Relaxed point defects in Mg5Al9InTe20 (I-4)

Each is one defect in a periodic cell, named by the atoms that it adds and removes. Nearby atoms may have rearranged, and its site needn't be the most stable one. Unless it was free, the lattice is the bulk crystal's, which may come from another functional.

One Te vacancy (Al18In2Mg10Te39, charge -2), relaxed in r2SCAN+rVV10:
69
Lattice="0 0 11.8733 13.8343 0 0 0 13.8343 0" pbc="T T T"
Al 7.047 6.882 0.037
Al 9.693 1.434 0.066
Mg 8.331 11.06 0.069
Al 4.102 12.475 0.063
Mg 5.35 2.886 0.174
Mg 11.968 5.277 0.245
Te 2.987 3.632 1.495
Te 9.158 6.241 1.466
Te 11.724 0.794 1.631
Te 7.661 2.035 1.638
Te 4.975 7.506 1.563
Te 0.653 9.112 1.589
Te 10.547 10.275 1.575
Te 6.137 11.861 1.63
Te 2.086 13.058 1.658
In 13.367 6.502 2.62
Al 2.658 1.485 2.919
Al 8.363 4.236 2.927
Al 5.536 9.655 2.961
Al 11.126 12.425 2.961
Te 6.141 4.851 4.233
Te 4.873 0.871 4.254
Te 10.534 3.645 4.304
Te 2.06 6.282 4.309
Te 7.743 9.043 4.27
Te 3.353 10.238 4.293
Te 8.929 13.023 4.304
Te 0.549 2.063 4.391
Te 13.26 11.806 4.372
Te 11.464 7.681 4.57
Mg 9.718 1.427 5.793
Mg 4.14 12.461 5.78
Al 13.81 0.011 5.932
Al 5.554 2.858 5.851
Mg 6.965 6.926 5.935
Al 2.749 8.209 5.899
Al 8.323 11.016 5.918
Mg 1.4 4.223 5.999
Al 11.017 5.62 6.027
Mg 12.445 9.717 6.08
Te 7.609 2.308 7.407
Te 6.24 11.59 7.418
Te 11.751 0.542 7.483
Te 3.613 3.392 7.533
Te 4.8 7.704 7.511
Te 2.04 13.228 7.461
Te 13.014 4.878 7.587
Te 0.82 8.905 7.569
Te 9.007 6.095 7.67
Te 10.242 10.486 7.65
In 6.898 0.047 8.908
Al 12.429 2.661 8.899
Al 4.203 5.56 8.94
Al 1.441 11.085 8.884
Al 9.718 8.258 9.002
Te 0.838 2.036 10.072
Te 2.03 6.132 10.23
Te 13.077 11.709 10.196
Te 6.345 4.875 10.34
Te 11.9 7.634 10.346
Te 7.531 8.921 10.315
Te 3.592 10.491 10.29
Te 4.624 0.707 10.403
Te 10.432 3.445 10.437
Te 9.191 13.222 10.378
Al 0.759 4.19 11.723
Mg 0.014 0.029 11.803
Mg 2.742 8.277 11.849
Al 12.582 9.693 11.83

One Al vacancy (Al17In2Mg10Te40, charge -3), relaxed in r2SCAN+rVV10:
69
Lattice="0 0 11.8733 13.8343 0 0 0 13.8343 0" pbc="T T T"
Mg 0.016 0.018 0.039
Al 9.71 1.369 0.047
Al 6.886 6.916 0.009
Mg 8.318 11.027 0.025
Al 4.119 12.438 0.037
Mg 5.505 2.783 0.108
Te 13.138 4.622 1.467
Te 0.66 9.133 1.519
Te 3.319 3.596 1.635
Te 8.936 6.326 1.574
Te 4.908 7.564 1.585
Te 10.493 10.254 1.604
Te 6.173 11.871 1.568
Te 11.695 0.781 1.674
Te 7.713 1.984 1.651
Te 2.131 13.048 1.667
Al 2.743 1.409 2.979
Al 8.315 4.186 2.983
Al 5.448 9.764 3.022
Al 11.088 12.41 2.998
In 0.131 6.801 3.091
Te 4.924 0.789 4.316
Te 10.499 3.594 4.333
Te 6.136 4.828 4.289
Te 7.709 9.036 4.266
Te 8.895 13.035 4.326
Te 0.59 2.022 4.36
Te 11.558 7.598 4.411
Te 3.369 10.161 4.374
Te 13.228 11.788 4.372
Te 2.288 6.405 4.633
Mg 4.043 12.347 5.765
Mg 9.71 1.391 5.859
Al 5.513 2.819 5.878
Mg 1.472 4.21 5.92
Al 8.259 10.998 5.896
Al 0.03 13.818 5.923
Al 11.057 5.591 5.984
Mg 6.817 6.989 6.015
Mg 12.539 9.631 6.111
Te 7.583 2.285 7.416
Te 6.2 11.541 7.427
Te 11.822 0.581 7.499
Te 13.067 4.91 7.548
Te 4.672 7.647 7.488
Te 0.894 8.958 7.503
Te 10.248 10.487 7.539
Te 2.016 13.267 7.52
Te 3.586 3.303 7.575
Te 9.032 6.136 7.567
Al 4.27 5.559 8.837
Al 1.299 11.045 8.832
Al 12.435 2.745 8.875
Al 9.654 8.317 8.903
In 6.89 13.821 8.87
Te 0.777 2.12 10.228
Te 2.042 6.111 10.219
Te 11.854 7.72 10.22
Te 3.522 10.522 10.24
Te 10.258 3.333 10.251
Te 6.348 4.859 10.345
Te 7.489 8.919 10.27
Te 13.024 11.767 10.286
Te 9.204 13.178 10.339
Te 4.628 0.679 10.379
Al 1.367 4.152 11.812
Mg 11.05 5.554 11.783
Mg 2.786 8.312 11.785
Al 12.499 9.713 11.835

One interstitial Mg atom (Al18In2Mg11Te40, charge +1, atomic moments summing to 0.6 μB), relaxed in r2SCAN+rVV10:
71
Lattice="0 0 11.8733 13.8343 0 0 0 13.8343 0" pbc="T T T"
Al 6.935 6.937 0.027
Al 9.719 1.449 0.06
Mg 5.545 2.821 0.128
Mg 8.311 11.098 0.08
Te 13.095 4.484 1.383
Te 0.598 8.926 1.378
Te 2.124 13.276 1.497
Te 3.317 3.655 1.593
Te 8.964 6.374 1.581
Te 4.891 7.525 1.59
Te 10.501 10.259 1.616
Te 11.72 0.842 1.687
Te 7.73 2.026 1.671
Te 6.126 11.913 1.66
Al 5.571 9.674 2.913
Mg 1.339 11.035 2.944
Al 10.998 12.476 2.903
Al 2.752 1.56 3.047
Al 8.365 4.226 2.979
In 13.722 6.637 3.245
Te 4.95 0.863 4.281
Te 10.536 3.666 4.345
Te 6.158 4.856 4.269
Te 7.708 9.06 4.294
Te 8.87 13.084 4.307
Te 0.572 2.115 4.381
Te 2.535 6.235 4.492
Te 11.3 7.717 4.494
Te 3.503 10.269 4.508
Te 13.057 11.874 4.531
Mg 9.719 1.456 5.825
Al 5.577 2.873 5.887
Al 8.292 11.065 5.897
Mg 4.216 12.601 5.944
Al 0.024 0.136 5.999
Al 10.951 5.654 6.029
Mg 6.902 6.948 5.968
Mg 1.445 4.228 6.071
Al 2.833 8.191 6.111
Mg 12.35 9.606 6.152
Te 7.625 2.348 7.425
Te 11.799 0.645 7.521
Te 13.021 5.019 7.546
Te 6.272 11.592 7.485
Te 2.036 13.286 7.518
Te 3.627 3.337 7.581
Te 0.797 8.926 7.6
Te 10.205 10.566 7.628
Te 8.96 6.141 7.673
Te 4.857 7.754 7.708
In 6.982 0.068 8.906
Al 12.416 2.828 8.873
Al 4.214 5.511 8.943
Al 9.599 8.358 8.933
Al 1.406 11.132 8.895
Te 0.814 2.149 10.104
Te 10.221 3.372 10.219
Te 1.995 6.129 10.209
Te 11.819 7.758 10.214
Te 3.589 10.544 10.243
Te 13.036 11.774 10.184
Te 6.353 4.906 10.343
Te 7.475 8.985 10.349
Te 4.671 0.732 10.357
Te 9.241 13.216 10.405
Mg 2.862 8.295 11.721
Mg 13.711 0.133 11.754
Al 1.331 4.119 11.778
Mg 11.044 5.552 11.767
Al 12.427 9.777 11.767
Al 4.202 12.498 11.86

In in place of one Te atom (Al18In3Mg10Te39, charge -1), relaxed in r2SCAN+rVV10:
70
Lattice="0 0 11.8733 13.8343 0 0 0 13.8343 0" pbc="T T T"
Al 9.758 1.383 0.015
Al 6.797 6.963 0.023
Al 12.48 9.657 0.005
Mg 5.589 2.758 0.076
Al 1.329 3.906 0.068
Mg 8.294 11.041 0.105
Al 4.126 12.448 0.053
In 12.881 4.624 1.212
Te 11.787 0.844 1.61
Te 7.787 2.031 1.639
Te 3.441 3.535 1.628
Te 8.804 6.453 1.616
Te 4.785 7.537 1.59
Te 0.604 9.113 1.602
Te 10.5 10.301 1.634
Te 2.126 13.043 1.649
Te 6.118 11.846 1.66
Al 2.815 1.391 2.965
Al 8.339 4.247 2.968
In 13.721 6.62 2.964
Al 5.463 9.66 2.988
Al 11.13 12.479 2.96
Te 4.98 0.764 4.318
Te 0.66 2.074 4.329
Te 10.569 3.699 4.273
Te 6.144 4.824 4.304
Te 7.668 9.052 4.309
Te 13.271 11.838 4.347
Te 8.936 13.078 4.294
Te 3.312 10.259 4.368
Te 2.319 6.286 4.482
Te 11.544 7.697 4.521
Mg 9.759 1.471 5.799
Al 0.032 0.036 5.893
Al 5.544 2.803 5.878
Al 8.312 11.059 5.887
Mg 4.153 12.434 5.875
Mg 1.442 4.188 6.024
Al 11.052 5.651 6.013
Mg 6.899 6.935 5.989
Al 2.806 8.273 6.043
Mg 12.469 9.757 6.067
Te 7.611 2.299 7.396
Te 6.27 11.554 7.45
Te 11.835 0.594 7.455
Te 2.026 13.218 7.492
Te 3.603 3.319 7.573
Te 13.059 4.933 7.574
Te 9.021 6.134 7.626
Te 0.785 8.88 7.626
Te 10.244 10.53 7.592
Te 4.8 7.705 7.668
In 6.965 0.015 8.889
Al 12.482 2.72 8.882
Al 9.648 8.336 8.937
Al 1.4 11.08 8.911
Al 4.143 5.499 8.964
Te 0.86 2 10.108
Te 10.181 3.23 10.08
Te 13.033 11.66 10.234
Te 6.332 4.911 10.321
Te 1.972 6.002 10.339
Te 11.783 7.648 10.306
Te 7.48 8.962 10.313
Te 3.563 10.475 10.283
Te 4.67 0.655 10.366
Te 9.215 13.137 10.395
Mg 10.656 5.443 11.727
Mg 2.643 8.286 11.812
Mg 0.034 13.803 11.812

In in place of one Te atom (Al18In3Mg10Te39, charge -2, atomic moments summing to 0.4 μB), relaxed in r2SCAN+rVV10:
70
Lattice="0 0 11.8733 13.8343 0 0 0 13.8343 0" pbc="T T T"
Al 9.778 1.423 0.031
Al 6.845 6.95 0.025
Mg 5.572 2.786 0.086
Al 1.208 4.022 0.096
Mg 8.305 11.055 0.114
Al 4.101 12.461 0.062
In 12.79 4.151 1.469
Te 7.781 2.031 1.635
Te 3.407 3.56 1.592
Te 8.871 6.414 1.582
Te 4.817 7.532 1.581
Te 0.614 9.121 1.589
Te 10.497 10.234 1.617
Te 11.77 0.815 1.654
Te 6.107 11.856 1.653
Te 2.103 13.064 1.658
In 13.669 6.495 2.742
Al 11.115 12.417 2.942
Al 2.781 1.439 2.951
Al 8.353 4.24 2.965
Al 5.472 9.661 2.978
Te 4.947 0.79 4.314
Te 0.625 2.069 4.346
Te 6.147 4.827 4.286
Te 7.687 9.055 4.281
Te 8.931 13.062 4.288
Te 10.507 3.661 4.367
Te 2.28 6.304 4.44
Te 3.32 10.264 4.353
Te 13.26 11.821 4.359
Te 11.566 7.659 4.487
Mg 9.736 1.424 5.841
Al 0.029 0.026 5.905
Al 5.544 2.819 5.878
Al 8.301 11.056 5.88
Mg 4.146 12.443 5.865
Mg 1.433 4.216 5.998
Al 11.046 5.661 6.019
Mg 6.917 6.939 5.955
Al 2.81 8.258 6.01
Mg 12.459 9.713 6.046
Te 7.6 2.293 7.416
Te 6.261 11.559 7.449
Te 11.835 0.591 7.477
Te 2.034 13.224 7.5
Te 3.604 3.355 7.561
Te 13.054 4.933 7.573
Te 9.017 6.162 7.63
Te 4.827 7.732 7.629
Te 0.802 8.895 7.61
Te 10.241 10.538 7.576
In 6.948 0.015 8.913
Al 12.48 2.727 8.895
Al 4.165 5.538 8.95
Al 9.646 8.359 8.944
Al 1.402 11.09 8.912
Te 0.865 2.057 10.11
Te 10.211 3.293 10.12
Te 13.043 11.7 10.238
Te 6.348 4.917 10.309
Te 1.997 6.039 10.304
Te 11.801 7.684 10.276
Te 7.481 8.974 10.325
Te 3.563 10.485 10.289
Te 4.654 0.67 10.382
Te 9.218 13.168 10.414
Mg 0.03 0.037 11.812
Mg 10.929 5.462 11.82
Mg 2.652 8.283 11.812
Al 12.506 9.676 11.858

Mg in place of one Al atom (Al35In4Mg21Te80, charge -1), relaxed in r2SCAN+rVV10:
140
Lattice="0 13.8343 -11.8733 13.8343 0 -11.8733 -13.8343 0 -11.8733" pbc="T T T"
Te -0.592 11.84 -31.238
Mg 4.159 12.48 -29.738
Mg -1.389 9.719 -29.619
Te 0.787 8.909 -28.058
Te -3.58 10.501 -28.063
Te 6.256 11.521 -28.143
Te 2.004 13.249 -28.107
Al -4.174 8.324 -26.708
Al 1.402 11.104 -26.732
Te 1.964 6.163 -25.442
Te -1.982 7.712 -25.385
Te 3.571 10.496 -25.359
Te -0.787 11.714 -25.391
Te -6.332 8.936 -25.33
Te -4.631 13.159 -25.247
Te 9.219 13.156 -25.243
Al 1.427 4.155 -23.812
Mg -2.772 5.531 -23.813
Mg 2.787 8.292 -23.825
Al -1.367 9.713 -23.79
Al -6.922 6.922 -23.744
Mg -5.542 11.049 -23.67
Mg 8.312 11.048 -23.663
Al -9.772 12.426 -23.719
Al 4.122 12.465 -23.701
Te -0.653 4.627 -22.265
Te 3.374 3.705 -22.182
Te -4.899 6.329 -22.173
Te -8.942 7.51 -22.166
Te 4.898 7.502 -22.16
Te 0.676 9.203 -22.236
Te -11.754 12.933 -22.153
Te -2.093 0.784 -22.11
Te -3.341 10.252 -22.132
Te 10.502 10.256 -22.118
Te -7.728 11.848 -22.139
Te 6.128 11.859 -22.106
Te 2.116 13.052 -22.1
Mg 2.749 1.406 -20.768
Al -5.511 4.177 -20.779
In 0.012 6.896 -20.78
Al -8.332 9.678 -20.79
Al 5.515 9.659 -20.789
Al -2.746 12.425 -20.767
Al 11.108 12.439 -20.771
Te -7.712 4.804 -19.47
Te -6.132 9.041 -19.478
Te 7.704 9.031 -19.457
Te -4.939 13.042 -19.451
Te 5.062 0.748 -19.386
Te -3.333 3.579 -19.434
Te 6.135 4.776 -19.436
Te 3.338 10.244 -19.427
Te -10.498 10.276 -19.418
Te -0.582 11.812 -19.395
Te 8.906 13.049 -19.449
Te 0.473 2.059 -19.33
Te 2.294 6.221 -19.303
Te -2.29 7.585 -19.33
Te 11.539 7.59 -19.314
Mg -4.117 1.389 -17.875
Al -8.289 2.806 -17.855
Al -5.557 11.036 -17.859
Al 8.293 11.04 -17.863
Mg 4.129 12.438 -17.882
Al -0.038 0.059 -17.789
Al 5.587 2.739 -17.837
Al -2.789 5.544 -17.765
Al 11.029 5.542 -17.766
Mg -6.913 6.925 -17.826
Mg 6.918 6.9 -17.816
Al -11.032 8.306 -17.767
Al 2.799 8.268 -17.765
Mg -1.39 9.696 -17.75
Al 0.004 13.828 -17.809
Mg 1.365 4.093 -17.718
Te -6.245 2.287 -16.308
Te 6.251 11.541 -16.311
Te -2.059 0.567 -16.17
Te 7.631 2.32 -16.24
Te -10.255 3.342 -16.19
Te 3.596 3.327 -16.192
Te 13.038 4.936 -16.183
Te -4.801 6.136 -16.172
Te 9.035 6.13 -16.153
Te -9.022 7.716 -16.174
Te 4.807 7.693 -16.164
Te 0.782 8.883 -16.191
Te -3.578 10.493 -16.205
Te 2.02 13.238 -16.23
Te -0.807 4.946 -16.143
Al 1.406 11.068 -14.858
In -6.931 0 -14.831
In 6.934 0 -14.846
Al -1.431 2.745 -14.839
Al 12.441 2.747 -14.841
Al -9.66 5.533 -14.843
Al 4.178 5.496 -14.845
Al -4.174 8.322 -14.836
Te -0.798 11.703 -13.56
Te -13.044 2.134 -13.527
Te 0.776 2.115 -13.528
Te -3.601 3.349 -13.475
Te 10.263 3.343 -13.483
Te -7.491 4.911 -13.486
Te 1.994 6.122 -13.504
Te -1.989 7.71 -13.494
Te 3.602 10.459 -13.549
Te -9.216 0.659 -13.379
Te 4.629 0.671 -13.384
Te 6.332 4.902 -13.445
Te -6.322 8.932 -13.437
Mg 2.783 8.316 -11.951
Mg -0.009 0.004 -11.875
Al 1.366 4.114 -11.925
Mg -2.793 5.53 -11.933
Al -6.92 6.904 -11.87
Al -1.368 9.727 -11.919
Mg 0.04 13.809 -11.893
Al -4.137 1.373 -11.82
Al 9.735 1.369 -11.822
Mg -8.346 2.816 -11.816
Mg 5.536 2.781 -11.803
Te -0.676 4.611 -10.363
Te 0.672 9.211 -10.356
Te -6.149 1.985 -10.253
Te 3.338 3.577 -10.261
Te -4.903 6.329 -10.281
Te -2.126 0.782 -10.221
Te 7.718 1.987 -10.239
Al 2.743 1.406 -8.898
Al -5.528 4.164 -8.911
In -0.006 6.913 -8.914
Te 4.931 0.793 -7.565
Te -3.342 3.573 -7.557
Te 0.59 2.019 -7.51
Te 2.288 6.253 -7.443
Mg -4.146 1.387 -6.001
Mg 1.392 4.139 -5.861
Te -2.015 0.598 -4.365

One Mg vacancy (Al36In4Mg19Te80, charge -2), relaxed in r2SCAN+rVV10:
139
Lattice="0 13.8343 -11.8733 13.8343 0 -11.8733 -13.8343 0 -11.8733" pbc="T T T"
Te -0.605 11.818 -31.279
Mg 4.127 12.457 -29.786
Mg -1.391 9.724 -29.633
Te 6.237 11.559 -28.186
Te 0.781 8.899 -28.056
Te -3.583 10.493 -28.067
Te 2.014 13.243 -28.122
Al -4.173 8.323 -26.703
Al 1.403 11.092 -26.738
Te 1.985 6.121 -25.378
Te -1.987 7.705 -25.369
Te 3.571 10.494 -25.364
Te -0.784 11.717 -25.398
Te -6.33 8.935 -25.321
Te -4.618 13.159 -25.256
Te 9.219 13.175 -25.235
Al 1.364 4.026 -23.862
Mg -2.781 5.494 -23.82
Mg 2.779 8.289 -23.826
Al -1.37 9.715 -23.79
Al -6.917 6.917 -23.736
Mg -5.544 11.056 -23.668
Mg 8.341 11.052 -23.672
Al 4.12 12.465 -23.702
Al -9.808 12.472 -23.63
Te -0.659 4.615 -22.257
Te -1.986 0.716 -22.22
Te -4.892 6.331 -22.164
Te -8.941 7.503 -22.165
Te 4.9 7.504 -22.172
Te 0.676 9.216 -22.237
Te -11.847 13.117 -22.219
Te 3.323 3.58 -22.132
Te -3.341 10.264 -22.129
Te 10.513 10.252 -22.132
Te -7.712 11.849 -22.115
Te 6.13 11.847 -22.123
Te 2.117 13.05 -22.095
Al 2.732 1.329 -20.857
Al 11.105 12.504 -20.858
Al -5.501 4.161 -20.79
In 0 6.895 -20.801
Al -8.333 9.673 -20.79
Al 5.51 9.66 -20.789
Al -2.742 12.432 -20.755
Te 4.936 0.794 -19.459
Te -7.692 4.796 -19.457
Te 6.138 4.799 -19.459
Te -6.143 9.038 -19.457
Te 7.698 9.035 -19.459
Te 8.901 13.04 -19.46
Te 0.607 2.016 -19.406
Te -3.313 3.574 -19.443
Te 3.34 10.25 -19.426
Te -10.521 10.26 -19.443
Te -0.591 11.821 -19.37
Te -4.935 13.053 -19.437
Te 2.294 6.249 -19.312
Te -2.276 7.597 -19.307
Te 11.541 7.584 -19.312
Al 0.001 0 -17.853
Mg -4.127 1.377 -17.912
Al 5.546 2.781 -17.87
Al 8.291 11.054 -17.871
Mg 4.11 12.442 -17.86
Al -8.294 2.798 -17.848
Mg 1.392 4.109 -17.76
Al -2.798 5.541 -17.771
Mg -6.917 6.917 -17.809
Mg 6.918 6.917 -17.809
Al -11.035 8.293 -17.77
Al -5.541 11.036 -17.848
Al 11.054 5.543 -17.748
Al 2.781 8.29 -17.748
Mg -1.377 9.707 -17.707
Te -6.237 2.277 -16.312
Te 7.587 2.295 -16.305
Te 6.25 11.54 -16.308
Te -2.013 0.591 -16.248
Te -10.261 3.314 -16.176
Te 3.585 3.341 -16.194
Te -0.781 4.935 -16.183
Te 13.042 4.933 -16.159
Te -4.796 6.142 -16.162
Te 9.035 6.137 -16.16
Te -9.037 7.692 -16.162
Te 4.801 7.699 -16.16
Te 0.794 8.9 -16.159
Te -3.574 10.52 -16.176
Te 2.017 13.228 -16.214
Al -1.402 2.742 -14.865
In -6.94 0 -14.819
In 6.94 0 -14.819
Al 12.507 2.729 -14.761
Al -9.673 5.501 -14.83
Al 4.175 5.511 -14.831
Al -4.161 8.333 -14.83
Al 1.329 11.104 -14.761
Te 0.785 2.116 -13.525
Te -3.57 3.34 -13.491
Te 10.255 3.32 -13.487
Te -7.503 4.893 -13.454
Te 1.988 6.129 -13.497
Te -1.985 7.713 -13.505
Te -6.331 8.941 -13.455
Te 3.581 10.513 -13.487
Te -9.219 0.659 -13.363
Te 4.618 0.676 -13.383
Te -13.115 1.986 -13.399
Te 6.332 4.899 -13.447
Te -0.719 11.847 -13.4
Mg -2.777 5.544 -11.953
Al -1.363 9.807 -11.99
Mg 0.001 0 -11.873
Al 1.37 4.119 -11.918
Al -6.916 6.917 -11.882
Mg 2.782 8.34 -11.948
Al -4.119 1.37 -11.829
Al 9.809 1.363 -11.756
Mg -8.339 2.781 -11.799
Mg 5.546 2.778 -11.794
Te -0.675 4.618 -10.364
Te 0.66 9.219 -10.384
Te 3.341 3.57 -10.256
Te -4.897 6.33 -10.299
Te -2.116 0.785 -10.221
Te -6.129 1.987 -10.25
Te 7.714 1.985 -10.241
Al 2.743 1.403 -8.882
Al -5.51 4.174 -8.916
In 0.001 6.94 -8.928
Te 4.935 0.781 -7.563
Te -3.339 3.584 -7.552
Te 0.591 2.013 -7.498
Te 2.276 6.237 -7.433
Mg -4.109 1.392 -5.986
Al 0 0 -5.893
Mg 1.378 4.126 -5.834
Te -2.016 0.606 -4.34
